Relaxed structures from a DFT study of a regular In-O bond near the interface of amorphous Al2O3 on amorphous InGaZnO4

They can include metastable forms and reference structures, such as a clean host or a free molecule. Learned potentials proposed many of the starting structures, and made any amorphous part.

A reaction's end (Al52Ga20H2In20O158Zn20), relaxed in r2SCAN:
272
Lattice="11 0 0 0 11 0 0 0 25.6374" pbc="T T T"
O 7.592 9.482 0.238
Ga 8.296 3.74 0.327
O 0.287 9.918 0.252
In 2.578 3.948 0.505
Zn 6.924 0.245 0.668
Zn 3.565 0.534 0.684
O 5.718 7.183 0.655
Ga 5.704 5.3 1.088
O 8.982 5.317 1.087
In 3.591 7.514 1.085
O 1.402 7.716 1.128
In 9.426 9.089 1.084
O 5.874 3.222 1.184
In 10.961 6.138 1.162
O 3.849 5.387 1.318
O 3.099 2.199 1.636
O 9.075 2.651 1.626
O 3.366 9.795 1.583
Zn 10.979 2.885 1.655
O 0.409 0.966 1.762
Zn 1.491 9.639 1.843
O 0.938 4.461 2.174
O 5.814 0.279 2.321
O 9.677 7.517 2.537
O 8.836 10.559 2.543
Ga 5.828 2.097 2.579
O 6.419 5.551 2.87
Zn 8.469 5.786 2.952
Ga 10.41 0.291 3.142
O 4.348 7.698 3.09
Ga 2.878 2.013 3.434
Zn 8.875 2.836 3.541
O 0.442 9.707 3.501
In 4.331 9.879 3.469
O 1.112 6.703 3.69
O 7.177 2.043 3.842
O 4.627 2.669 3.894
Zn 5.026 4.683 3.991
Ga 1.365 4.858 3.963
Ga 10.783 7.95 3.965
O 2.944 0.342 4.136
In 7.463 10.913 4.227
O 1.655 2.987 4.348
O 9.357 4.531 4.253
Zn 2.928 7.108 4.284
In 6.085 7.329 4.303
O 10.113 1.44 4.544
O 6.083 9.398 4.456
O 3.234 5.171 4.559
O 7.971 6.904 5.026
Zn 1.65 10.165 5.026
O 3.019 8.826 5.131
Ga 5.747 2.397 5.516
O 6.203 4.206 5.537
Zn 0.131 2.9 5.646
O 8.816 10.083 5.624
O 10.71 8.094 5.758
O 0.856 4.875 5.875
O 6.666 0.909 6.017
In 8.297 4.988 5.965
O 5.089 6.801 6.115
In 2.803 4.025 6.36
O 4.15 2.309 6.567
In 9.827 0.511 6.699
Zn 0.327 6.505 6.727
In 8.743 8.227 6.662
O 0.902 10.727 6.729
In 3.941 8.286 6.94
Zn 2.758 0.898 7.078
O 9.731 2.617 7.064
O 1.507 2.51 7.161
O 4.197 10.383 7.319
Zn 5.66 5.373 7.372
O 9.446 6.251 7.377
O 1.818 7.626 7.583
In 6.42 10.82 7.741
O 7.437 4.441 7.804
O 7.033 8.787 7.799
Ga 0.862 9.229 7.844
O 3.997 4.497 8.021
O 8.466 0.401 8.361
In 8.076 2.57 8.528
Ga 4.391 2.703 8.53
O 10.156 8.899 8.46
O 6.058 1.889 8.637
In 0.261 3.071 8.77
Zn 8.545 5.545 9.018
O 3.323 1.161 9.094
O 4.213 8.306 9.064
Ga 3.884 10.203 9.214
O 5.935 6.093 9.274
O 1.964 9.734 9.318
O 10.952 1.097 9.416
O 9.479 3.869 9.635
Zn 2.26 7.567 9.561
In 6.312 8.136 9.652
O 5.677 10.408 9.862
Zn 1.64 0.511 10.035
O 1.688 3.904 10.012
Ga 10.009 7.926 10.053
O 8.325 7.1 10.215
Ga 4.692 5.267 10.326
In 9.384 0.189 10.377
O 4.528 3.398 10.382
O 0.489 6.914 10.364
Zn 6.025 1.355 10.555
O 7.962 1.745 10.619
O 3.195 6.378 10.762
Ga 2.866 2.999 11.188
O 9.853 9.364 11.248
O 2.16 1.379 11.647
In 1.206 5.331 11.602
In 9.179 3.044 11.676
O 3.374 9.339 11.804
H 7.567 10.213 11.837
O 5.424 5.911 12.012
Zn 7.5 6.353 11.958
Ga 4.215 7.492 11.963
O 5.886 8.463 11.976
H 7.673 10.836 12.234
O 5.186 1.22 12.259
O 10.995 3.641 12.283
O 8.126 4.64 12.442
Zn 4.977 10.322 12.354
O 10.073 1.012 12.478
O 2.815 4.2 12.562
Ga 0.878 1.242 12.936
Ga 9.808 8.937 13.052
O 8.289 7.801 13.206
Ga 2.272 9.106 13.29
Zn 4.348 4.881 13.419
O 0.535 8.265 13.409
O 3.247 7.347 13.496
O 0.546 5.609 13.628
Ga 5.926 2.025 13.694
O 7.791 2.182 13.736
Ga 6.667 8.452 13.789
O 1.484 10.743 13.849
O 5.874 3.831 14.012
Al 0.055 3.984 14.084
Al 7.732 4.08 14.066
O 6.189 10.191 14.093
O 0.814 2.38 14.343
O 9.499 9.99 14.526
Al 0.624 6.977 14.64
In 9.315 1.111 14.759
O 9.408 3.786 14.846
O 7.45 5.597 15.045
O 3.07 9.235 15.088
O 5.715 7.613 15.232
O 4.112 5.694 15.333
Al 3.62 7.512 15.314
O 5.321 1.466 15.39
O 10.179 7.26 15.593
Al 1.897 10.448 15.594
O 1.956 6.767 15.73
Al 6.169 10.939 15.689
O 3.048 3.382 15.791
Al 5.81 5.713 15.831
O 0.661 4.248 16.003
Al 9.803 9.011 15.998
Al 1.378 2.497 16.068
Al 2.441 5.04 16.059
Al 8.621 6.513 16.061
O 7.828 0.315 16.209
O 2.226 0.983 16.297
O 8.165 8.286 16.328
Al 4.579 2.773 16.41
O 0.431 9.69 16.361
O 10.5 1.87 16.503
Al 9.784 3.571 16.673
O 5.723 4.123 16.782
O 5.509 9.758 16.809
Al 6.502 8.238 16.938
O 8.051 2.817 17.239
O 8.921 5.154 17.189
O 3.942 7.662 17.284
O 6.661 6.409 17.365
Al 7.265 4.336 17.626
O 2.712 10.167 17.718
Al 7.891 1.154 17.77
O 2.5 5.202 17.834
O 4.275 1.946 17.925
Al 4.165 9.308 17.854
O 1.525 2.587 18.042
Al 2.618 1.049 18.141
Al 0.965 9.593 18.076
Al 2.715 6.869 18.325
O 10.31 3.526 18.493
O 1.361 7.95 18.541
O 6.472 0.542 18.636
Al 10.869 1.795 18.636
O 10.188 9.109 18.592
Al 1.153 4.303 18.659
O 6.747 8.512 18.715
O 0.854 0.219 18.829
O 9.303 0.826 18.77
O 0.121 5.752 18.902
Al 9.455 5.056 19.219
Al 7.204 6.8 19.154
O 7.465 4.752 19.333
O 8.942 6.842 19.327
Al 10.695 7.45 19.28
Al 5.106 1.524 19.468
O 4.544 9.346 19.635
Al 9.47 10.316 19.672
Al 6.372 9.979 19.793
O 3.323 0.899 19.889
O 3.447 6.74 19.937
O 1.884 4.241 20.35
O 5.942 6.396 20.345
O 0.443 1.933 20.443
O 5.987 2.81 20.45
O 7.98 10.186 20.518
Al 0.967 0.214 20.72
Al 4.835 7.769 20.743
Al 6.151 4.631 20.792
O 5.557 0.361 20.873
O 9.769 4.716 20.948
O 2.057 9.766 20.852
Al 3.747 10.482 20.947
O 0.106 7.486 21.009
Al 2.948 5.481 21.063
O 10.434 10.396 21.1
Al 1.298 3 21.488
O 6.194 8.781 21.461
O 4.378 4.581 21.636
Al 6.596 1.664 21.819
Al 0.054 5.79 21.821
Al 1.661 8.182 21.781
O 3.609 8.242 22.011
Al 7.585 9.616 22.143
O 1.823 6.284 22.161
O 8.266 2.344 22.252
O 7.19 4.863 22.302
Al 8.873 4.197 22.397
O 1.003 0.491 22.536
O 2.698 2.466 22.51
O 0.434 3.979 22.644
O 3.864 10.934 22.76
Al 4.147 3.383 22.925
Al 10.608 10.256 22.884
O 6.978 0.105 23.004
O 9.058 9.083 22.997
O 5.615 2.413 23.126
O 9.787 5.948 23.097
Al 2.472 0.864 23.317
O 0.769 8.872 23.283
O 5.03 6.437 23.6
Al 4.153 7.909 23.638
Al 6.585 5.761 23.717
Al 5.346 10.828 23.741
Al 9.283 7.471 23.774
Al 8.712 1.73 23.875
O 10.003 0.535 24.196
O 9.315 3.543 24.209
O 7.585 7.168 24.2
Al 0.101 3.935 24.341
O 5.372 9.124 24.255
O 4.066 3.485 24.693
O 2.837 8.051 24.767
O 2.151 0.539 24.977
Al 5.721 2.655 25.024
Al 1.053 8.401 25.019
O 6.696 4.603 25.098
O 5.196 0.818 25.218
O 7.507 1.95 25.181
O 1.006 5.151 25.211
O 10.273 7.673 25.238
Al 6.573 8.228 25.212
O 0.58 2.578 25.359
Al 0.448 0.747 25.524

A reaction's end (Al52Ga20H2In20O158Zn20), relaxed in r2SCAN:
272
Lattice="11 0 0 0 11 0 0 0 25.6374" pbc="T T T"
O 7.577 9.482 0.215
O 0.289 9.921 0.234
Ga 8.304 3.773 0.314
In 2.572 3.956 0.482
Zn 6.967 0.259 0.697
Zn 3.562 0.553 0.696
O 5.705 7.184 0.657
In 9.417 9.101 1.043
Ga 5.689 5.297 1.073
O 8.953 5.354 1.103
In 3.573 7.515 1.087
O 1.39 7.727 1.135
O 5.845 3.237 1.168
In 10.941 6.157 1.174
O 3.835 5.388 1.305
O 3.068 2.219 1.64
O 9.104 2.684 1.592
Zn 0.008 2.903 1.645
O 3.342 9.821 1.596
O 0.408 0.977 1.735
Zn 1.466 9.652 1.847
O 0.925 4.499 2.178
O 5.811 0.307 2.341
O 8.783 10.632 2.42
O 9.641 7.567 2.533
Ga 5.797 2.138 2.576
O 6.378 5.552 2.86
Zn 8.438 5.843 2.969
Ga 10.354 0.316 3.075
O 4.258 7.7 3.093
Ga 2.819 2.05 3.438
Zn 8.853 2.906 3.489
O 0.393 9.751 3.497
In 4.253 9.892 3.499
O 1.04 6.75 3.717
O 7.172 2.108 3.804
O 4.576 2.708 3.874
Zn 4.967 4.711 3.977
Ga 1.329 4.905 3.968
Ga 10.72 8.011 3.979
O 2.882 0.38 4.147
In 7.345 10.936 4.094
O 1.602 3.038 4.35
O 9.361 4.567 4.262
Zn 2.855 7.147 4.315
In 6.004 7.317 4.267
O 6.028 9.371 4.4
O 10.101 1.495 4.459
O 3.189 5.212 4.569
O 7.909 6.897 4.955
Zn 1.59 10.214 5.052
O 2.959 8.867 5.151
O 8.754 10.09 5.416
Ga 5.654 2.447 5.499
O 6.162 4.238 5.526
Zn 0.082 3.021 5.637
O 6.408 0.846 5.842
O 10.619 8.171 5.778
O 0.833 4.962 5.9
In 8.254 4.998 5.955
O 5.024 6.837 6.106
In 9.742 0.585 6.432
In 2.757 4.123 6.411
In 8.594 8.274 6.542
O 4.076 2.398 6.572
Zn 0.247 6.582 6.744
O 0.781 10.774 6.734
O 9.681 2.679 6.988
In 3.903 8.333 6.96
Zn 2.676 0.984 7.092
O 1.438 2.568 7.151
O 9.349 6.349 7.342
O 4.053 10.459 7.319
Zn 5.649 5.468 7.391
O 1.724 7.703 7.621
In 6.252 10.881 7.64
O 6.9 8.851 7.678
O 7.397 4.488 7.806
Ga 0.779 9.305 7.896
O 8.339 0.488 8.008
O 3.994 4.577 8.05
In 8.053 2.599 8.476
Ga 4.365 2.754 8.522
O 6.029 1.917 8.571
O 10.105 9.037 8.659
In 0.212 3.015 8.785
Zn 8.525 5.602 9.005
O 3.205 1.282 9.102
O 4.177 8.376 9.06
Ga 3.767 10.278 9.224
O 5.981 6.229 9.279
O 1.895 9.815 9.351
O 10.738 1.119 9.62
O 9.447 3.88 9.585
Zn 2.283 7.599 9.584
In 6.382 8.298 9.678
O 5.507 10.521 9.859
In 9.113 10.797 9.87
O 1.672 3.858 10.005
Zn 1.475 0.546 10.095
Ga 10.065 7.957 10.239
H 7.758 9.63 10.227
Ga 4.756 5.314 10.3
O 8.434 7.052 10.298
O 4.59 3.433 10.356
O 0.551 6.926 10.425
Zn 6.056 1.376 10.532
O 8.017 1.606 10.533
O 3.239 6.374 10.753
Ga 2.92 2.973 11.122
O 10.049 9.45 11.432
In 9.199 2.947 11.564
In 1.251 5.29 11.604
O 2.22 1.356 11.653
O 3.373 9.305 11.83
O 5.475 5.897 12.014
Zn 7.544 6.273 11.952
Ga 4.242 7.478 11.97
O 5.89 8.474 11.98
Zn 5.022 10.32 12.242
O 5.219 1.222 12.25
O 10.967 3.594 12.268
H 10.106 0.147 12.382
O 8.157 4.534 12.411
O 2.864 4.156 12.52
O 10.257 1.021 12.78
Ga 1.149 1.247 13.095
O 8.31 7.727 13.229
Ga 9.848 8.814 13.154
Ga 2.329 9.053 13.346
Zn 4.399 4.833 13.396
O 3.299 7.293 13.516
O 0.602 8.215 13.506
Ga 5.981 1.97 13.7
O 0.611 5.554 13.65
O 7.847 2.114 13.765
Ga 6.695 8.443 13.761
O 1.593 10.704 13.941
O 5.923 3.784 14.012
Al 0.064 3.945 14.044
Al 7.79 4.014 14.053
O 6.292 10.195 14.067
O 0.989 2.472 14.373
O 9.542 9.931 14.589
Al 0.683 6.905 14.696
In 9.312 1.054 14.888
O 9.467 3.739 14.858
O 7.51 5.536 15.041
O 3.154 9.176 15.127
O 5.769 7.579 15.224
O 4.172 5.645 15.341
Al 3.696 7.458 15.326
O 5.361 1.424 15.401
O 10.226 7.198 15.629
Al 2.002 10.384 15.695
Al 6.209 10.894 15.68
O 3.103 3.358 15.845
Al 5.871 5.652 15.818
O 2.023 6.723 15.772
Al 1.44 2.493 16.121
O 0.696 4.232 16.127
Al 2.507 5.008 16.105
Al 8.65 6.468 16.079
Al 9.863 8.952 16.06
O 7.849 0.257 16.266
O 2.273 0.965 16.327
Al 4.632 2.727 16.431
O 8.217 8.238 16.361
O 0.494 9.637 16.395
O 10.563 1.839 16.504
Al 9.866 3.558 16.686
O 5.778 4.072 16.787
O 5.549 9.722 16.803
Al 6.54 8.198 16.932
O 8.103 2.763 17.247
O 8.958 5.107 17.204
O 4.003 7.621 17.309
O 6.707 6.369 17.354
Al 7.314 4.278 17.631
O 2.751 10.124 17.701
Al 7.911 1.118 17.812
O 4.315 1.908 17.948
O 2.566 5.173 17.879
Al 4.216 9.272 17.859
O 1.564 2.553 18.082
Al 1.003 9.555 18.111
Al 2.655 1.023 18.167
Al 2.763 6.845 18.344
O 10.339 3.484 18.519
Al 1.179 4.283 18.647
O 1.4 7.915 18.569
O 10.215 9.072 18.592
O 6.494 0.503 18.666
Al 10.905 1.764 18.666
O 6.767 8.477 18.717
O 0.897 0.187 18.845
O 9.342 0.786 18.783
O 0.139 5.723 18.891
Al 7.227 6.764 19.148
Al 9.48 5.021 19.225
O 7.49 4.71 19.338
O 8.964 6.808 19.332
Al 10.718 7.411 19.285
Al 5.129 1.482 19.493
O 4.57 9.317 19.643
Al 9.493 10.273 19.682
Al 6.396 9.939 19.807
O 3.353 0.855 19.907
O 3.475 6.724 19.964
O 5.965 6.364 20.34
O 1.887 4.23 20.358
O 0.462 1.9 20.465
O 6.005 2.776 20.462
O 8.004 10.153 20.53
Al 0.991 0.185 20.737
Al 6.168 4.601 20.787
Al 4.863 7.737 20.755
O 5.581 0.324 20.898
O 2.07 9.736 20.853
O 9.788 4.692 20.956
O 0.122 7.454 21.013
Al 3.768 10.433 20.971
Al 2.963 5.458 21.071
O 10.458 10.362 21.106
Al 1.31 2.988 21.491
O 6.222 8.747 21.47
O 4.395 4.554 21.633
Al 6.611 1.636 21.833
Al 0.075 5.767 21.831
Al 1.673 8.159 21.784
O 3.632 8.255 22.011
O 1.849 6.272 22.173
Al 7.598 9.6 22.159
O 8.275 2.329 22.261
O 7.198 4.847 22.3
Al 8.877 4.183 22.397
O 2.708 2.445 22.503
O 1.019 0.457 22.55
O 0.461 3.976 22.65
O 3.878 10.92 22.776
Al 4.158 3.359 22.919
Al 10.62 10.237 22.892
O 6.995 0.089 23.023
O 9.073 9.072 23.008
O 5.622 2.386 23.133
O 9.799 5.932 23.102
Al 2.487 0.85 23.322
O 0.776 8.847 23.282
O 5.032 6.433 23.585
Al 4.155 7.905 23.641
Al 6.586 5.756 23.705
Al 9.288 7.455 23.773
Al 5.358 10.824 23.763
Al 8.715 1.724 23.887
O 10.011 0.536 24.196
O 9.32 3.544 24.208
O 7.585 7.161 24.194
Al 0.103 3.95 24.34
O 5.369 9.116 24.257
O 4.069 3.48 24.682
O 2.838 8.043 24.77
O 2.162 0.544 24.982
Al 5.722 2.644 25.025
Al 1.055 8.395 25.021
O 6.702 4.607 25.09
O 5.203 0.814 25.24
O 7.51 1.954 25.189
O 0.991 5.17 25.217
O 10.272 7.668 25.236
Al 6.567 8.217 25.209
O 0.601 2.591 25.344
Al 0.455 0.756 25.509

A reaction's end (Al52Ga20H2In20O158Zn20), relaxed in r2SCAN:
272
Lattice="11 0 0 0 11 0 0 0 25.6374" pbc="T T T"
O 7.579 9.482 0.22
O 0.284 9.916 0.24
Ga 8.303 3.757 0.315
In 2.575 3.949 0.493
Zn 6.946 0.252 0.679
Zn 3.554 0.54 0.68
O 5.712 7.19 0.664
Ga 5.695 5.301 1.077
O 8.97 5.333 1.099
In 3.581 7.514 1.079
O 1.393 7.719 1.134
In 9.415 9.089 1.053
O 5.847 3.227 1.173
In 10.951 6.144 1.173
O 3.841 5.388 1.31
O 3.083 2.203 1.64
O 9.088 2.666 1.607
Zn 10.992 2.891 1.642
O 3.347 9.811 1.593
O 0.409 0.968 1.742
Zn 1.47 9.641 1.843
O 0.932 4.471 2.182
O 5.823 0.284 2.345
O 9.645 7.545 2.538
O 8.798 10.598 2.462
Ga 5.802 2.115 2.571
O 6.393 5.552 2.865
Zn 8.447 5.814 2.96
Ga 10.371 0.301 3.091
O 4.295 7.697 3.09
Ga 2.845 2.025 3.437
Zn 8.858 2.877 3.51
O 0.402 9.726 3.497
In 4.277 9.877 3.487
O 1.049 6.716 3.709
O 7.167 2.085 3.815
O 4.598 2.681 3.886
Zn 4.987 4.692 3.976
Ga 1.333 4.872 3.975
Ga 10.733 7.981 3.978
In 7.382 10.919 4.13
O 2.91 0.358 4.155
O 9.356 4.552 4.258
Zn 2.872 7.117 4.274
In 6.033 7.317 4.288
O 1.631 3.003 4.362
O 10.104 1.466 4.488
O 6.033 9.383 4.454
O 3.203 5.187 4.562
O 7.929 6.889 4.997
Zn 1.602 10.192 5.034
O 2.954 8.832 5.129
Ga 5.718 2.423 5.502
O 6.177 4.229 5.524
O 8.765 10.062 5.484
Zn 0.121 2.949 5.662
O 10.649 8.124 5.78
O 6.595 0.895 5.938
O 0.845 4.906 5.899
In 8.277 4.979 5.967
O 5.057 6.824 6.119
In 2.788 4.048 6.382
In 9.763 0.551 6.495
O 4.144 2.337 6.579
In 8.655 8.232 6.587
Zn 0.278 6.529 6.742
O 0.814 10.749 6.717
In 3.878 8.292 6.933
O 9.707 2.644 7.019
Zn 2.749 0.934 7.079
O 1.489 2.523 7.177
O 4.165 10.4 7.283
Zn 5.644 5.397 7.373
O 9.395 6.3 7.391
O 1.731 7.672 7.61
In 6.361 10.821 7.664
O 7.415 4.431 7.795
O 7.041 8.806 7.804
Ga 0.805 9.292 7.883
O 3.99 4.516 8.025
O 8.428 0.417 8.148
In 8.078 2.556 8.521
O 6.069 1.883 8.646
Ga 4.409 2.726 8.552
O 10.125 9.064 8.655
In 0.231 3.067 8.791
Zn 8.519 5.51 9.028
O 4.194 8.324 9.036
O 3.338 1.179 9.087
Ga 3.884 10.226 9.187
O 5.916 6.111 9.264
O 1.986 9.798 9.278
O 10.922 1.124 9.511
O 9.431 3.816 9.647
Zn 2.254 7.6 9.566
In 6.302 8.143 9.664
O 5.693 10.389 9.803
Zn 1.652 0.588 10.042
O 1.675 3.922 10.003
In 9.343 10.928 10.006
Ga 9.951 7.902 10.148
O 8.298 7.041 10.229
Ga 4.683 5.29 10.336
O 4.524 3.427 10.379
O 0.481 6.969 10.409
Zn 6.104 1.265 10.553
O 8.056 1.518 10.585
O 3.195 6.415 10.759
Ga 2.865 3.034 11.191
O 9.553 9.333 11.322
H 1.222 9.859 11.298
In 1.188 5.344 11.607
H 0.601 10.113 11.623
O 2.182 1.417 11.674
In 9.197 2.842 11.729
O 3.396 9.345 11.836
O 5.428 5.919 12.018
Zn 7.515 6.261 11.976
Ga 4.22 7.503 11.979
O 5.904 8.471 11.958
O 5.223 1.208 12.235
O 10.959 3.681 12.26
O 8.115 4.52 12.397
Zn 5.013 10.315 12.382
O 2.828 4.256 12.536
O 10.139 1.047 12.746
Ga 0.964 1.262 13.034
Ga 9.759 8.907 13.123
O 8.292 7.697 13.261
Ga 2.294 9.116 13.339
Zn 4.354 4.883 13.435
O 0.532 8.284 13.434
O 3.254 7.35 13.513
Ga 5.935 2.019 13.684
O 0.579 5.619 13.65
O 7.792 2.167 13.759
Ga 6.684 8.421 13.773
O 1.569 10.764 13.925
O 5.872 3.824 14.015
Al 0.066 3.993 14.053
Al 7.753 4.047 14.057
O 6.256 10.178 14.064
O 0.997 2.511 14.336
O 9.485 9.924 14.609
Al 0.651 6.988 14.662
In 9.325 1.058 14.775
O 9.443 3.796 14.839
O 7.468 5.564 15.044
O 3.131 9.23 15.117
O 5.736 7.599 15.228
O 4.131 5.692 15.345
Al 3.655 7.505 15.33
O 5.324 1.44 15.375
O 10.217 7.239 15.635
Al 1.969 10.444 15.662
Al 6.195 10.921 15.668
O 3.08 3.401 15.835
Al 5.83 5.683 15.831
O 1.983 6.779 15.754
Al 8.649 6.488 16.044
Al 1.416 2.521 16.083
O 0.674 4.266 16.092
Al 2.459 5.049 16.088
Al 9.836 8.978 16.088
O 7.835 0.306 16.22
O 2.263 1.004 16.323
Al 4.603 2.753 16.411
O 8.187 8.24 16.363
O 0.482 9.673 16.374
O 10.543 1.869 16.472
Al 9.828 3.573 16.663
O 5.75 4.094 16.779
O 5.539 9.748 16.798
Al 6.515 8.213 16.937
O 8.081 2.804 17.237
O 8.933 5.143 17.195
O 3.97 7.662 17.301
O 6.648 6.385 17.373
Al 7.287 4.318 17.622
O 2.739 10.166 17.707
Al 7.904 1.149 17.772
O 4.305 1.936 17.934
O 2.53 5.212 17.862
Al 4.199 9.31 17.852
O 1.545 2.583 18.07
Al 0.995 9.588 18.085
Al 2.643 1.061 18.154
Al 2.738 6.878 18.337
O 10.321 3.513 18.499
O 10.184 9.096 18.546
O 6.491 0.533 18.649
Al 10.889 1.791 18.641
Al 1.158 4.308 18.638
O 1.378 7.952 18.568
O 6.747 8.499 18.718
O 0.873 0.208 18.837
O 9.325 0.814 18.759
O 0.121 5.751 18.889
Al 7.207 6.785 19.149
Al 9.461 5.047 19.212
O 7.472 4.739 19.334
O 8.945 6.835 19.334
Al 10.697 7.44 19.273
Al 5.126 1.516 19.475
O 4.557 9.348 19.639
Al 9.481 10.301 19.656
Al 6.387 9.97 19.793
O 3.341 0.895 19.897
O 3.462 6.745 19.952
O 1.876 4.249 20.348
O 5.954 6.389 20.353
O 0.445 1.92 20.453
O 5.996 2.803 20.459
O 7.996 10.174 20.516
Al 0.975 0.205 20.722
Al 4.849 7.765 20.746
Al 6.16 4.625 20.787
O 5.573 0.354 20.883
O 9.776 4.71 20.944
O 2.07 9.763 20.855
O 0.111 7.481 21.003
Al 3.761 10.476 20.951
Al 2.953 5.477 21.061
O 10.448 10.369 21.086
Al 1.299 3.004 21.479
O 6.204 8.777 21.468
O 4.382 4.575 21.636
Al 6.603 1.659 21.823
Al 0.061 5.786 21.813
Al 1.667 8.176 21.775
O 3.618 8.246 22.013
Al 7.593 9.616 22.143
O 1.83 6.284 22.161
O 8.27 2.341 22.255
O 7.194 4.856 22.303
Al 8.878 4.195 22.391
O 1.002 0.473 22.539
O 2.695 2.46 22.502
O 0.44 3.979 22.643
O 3.871 10.935 22.764
Al 4.147 3.372 22.917
Al 10.611 10.243 22.875
O 6.99 0.103 23.014
O 9.064 9.08 22.997
O 5.615 2.401 23.13
O 9.791 5.942 23.093
Al 2.473 0.858 23.311
O 0.77 8.86 23.279
O 5.03 6.438 23.613
Al 4.15 7.908 23.638
Al 6.585 5.759 23.711
Al 5.352 10.829 23.747
Al 9.284 7.464 23.767
Al 8.709 1.726 23.877
O 10.002 0.534 24.193
O 9.316 3.545 24.21
O 7.585 7.165 24.197
Al 0.102 3.942 24.337
O 5.363 9.123 24.256
O 4.062 3.479 24.685
O 2.833 8.049 24.769
O 2.152 0.539 24.971
Al 5.716 2.648 25.022
Al 1.049 8.396 25.015
O 6.7 4.608 25.099
O 5.2 0.813 25.233
O 7.506 1.954 25.184
O 0.997 5.157 25.219
O 10.271 7.666 25.234
Al 6.564 8.222 25.205
O 0.59 2.582 25.347
Al 0.446 0.748 25.506
